Relaxed structures from a DFT study of the aqueous oxidation of the Si-Si bond of SiH2(OH)-SiH2SiH3 (a cluster model of silicon) by peracetic acid; 3 further explicit waters, multistep oxidation

They can include metastable forms and fragments. Learned potentials proposed many of the starting structures.

The reactants' complex (2 C, 18 H, 7 O and 3 Si atoms, singlet), relaxed in B3LYP-D4 in a continuum of water:
30
pbc="F F F"
O 0.399 2.657 0.16
Si 1.644 2.09 1.105
Si 1.837 -0.251 0.964
Si 2.847 -0.931 -1.046
O -2.645 0.33 -1.149
O -2.358 -0.954 -0.588
C -1.245 -1.521 -1.1
C -1.075 -2.913 -0.575
O -0.514 -0.969 -1.899
O -2.153 1.86 0.877
O 0.06 1.728 -2.301
O -1.745 0.059 2.927
H 0.322 2.33 -0.784
H 2.934 2.725 0.713
H 1.321 2.518 2.489
H 2.682 -0.734 2.094
H 0.49 -0.865 1.115
H 2.423 -0.084 -2.188
H 2.543 -2.352 -1.361
H 4.323 -0.795 -0.902
H -2.027 1.244 1.639
H -1.489 -3.608 -1.324
H -0.003 -3.12 -0.46
H -1.605 -3.058 0.375
H -1.255 2.216 0.685
H -2.57 -0.276 3.312
H -0.248 0.803 -2.174
H 0.905 1.642 -2.768
H -2.462 0.944 -0.35
H -1.336 -0.717 2.513

The products' complex (2 C, 18 H, 7 O and 3 Si atoms, singlet), relaxed in B3LYP-D4 in a continuum of water:
30
pbc="F F F"
O -0.529 -2.096 0.945
Si -1.732 -1.014 0.644
Si -0.504 1.856 1.041
Si -1.359 2.156 3.212
O -1.137 0.487 0.361
O -0.003 -0.769 -2.669
C 0.303 0.416 -2.525
C -0.438 1.537 -3.195
O 1.302 0.82 -1.77
O 1.81 -1.161 2.191
O 0.822 -2.891 -1.224
O 2.657 -0.956 -0.438
H -0.04 -2.475 0.162
H -2.562 -0.974 1.867
H -2.499 -1.415 -0.552
H -0.856 2.999 0.163
H 0.975 1.747 1.103
H -0.992 0.999 4.073
H -0.787 3.391 3.812
H -2.841 2.276 3.195
H 0.535 -2.183 -1.855
H -1.204 1.143 -3.873
H -0.911 2.165 -2.423
H 0.27 2.174 -3.747
H 0.925 -1.477 1.902
H 1.637 -0.371 2.724
H 2.272 -1.813 -0.711
H 0.665 -3.74 -1.664
H 2.433 -0.901 0.522
H 1.785 0.07 -1.271

An intermediate (2 C, 18 H, 7 O and 3 Si atoms, singlet), relaxed in B3LYP-D4 in a continuum of water:
30
pbc="F F F"
O 1.156 0.41 1.748
Si 1.701 1.043 0.238
Si 0.556 2.863 -0.706
Si -1.016 3.592 0.881
O 0.156 -0.105 -0.332
O 0.302 -0.506 -1.691
C 0.613 -1.796 -1.823
C 0.75 -2.192 -3.26
O 0.761 -2.562 -0.878
O 0.576 -2.084 1.704
O -1.898 -2.168 2.257
O -2.433 -0.389 0.326
H 1.637 0.764 2.512
H 2.833 1.847 0.887
H 2.544 0.195 -0.651
H -0.176 2.558 -1.968
H 1.458 4.02 -0.989
H -1.741 4.82 0.452
H -0.343 3.896 2.174
H -2.035 2.538 1.143
H -1.488 -0.224 0.061
H 0.577 -1.346 -3.936
H 0.028 -2.995 -3.47
H 1.762 -2.596 -3.413
H 0.629 -2.243 0.707
H -0.427 -2.177 1.961
H -2.315 -3.018 2.045
H 0.812 -1.09 1.81
H -2.221 -1.524 1.565
H -2.756 0.467 0.645

A reactant or product on its own (8 H, 2 O and 3 Si atoms, singlet), relaxed in B3LYP-D4 in a continuum of water:
13
pbc="F F F"
O 2.458 -1.005 -0.811
Si 0.917 -1.075 -1.395
O -0.191 -1.171 -0.193
Si -0.88 -0.395 1.099
Si -1.061 1.911 0.677
H 2.841 -1.792 -0.394
H 0.741 0.188 -2.138
H 0.729 -2.273 -2.238
H -0.045 -0.634 2.305
H -2.214 -1.004 1.323
H 0.281 2.486 0.39
H -1.631 2.597 1.867
H -1.943 2.167 -0.492
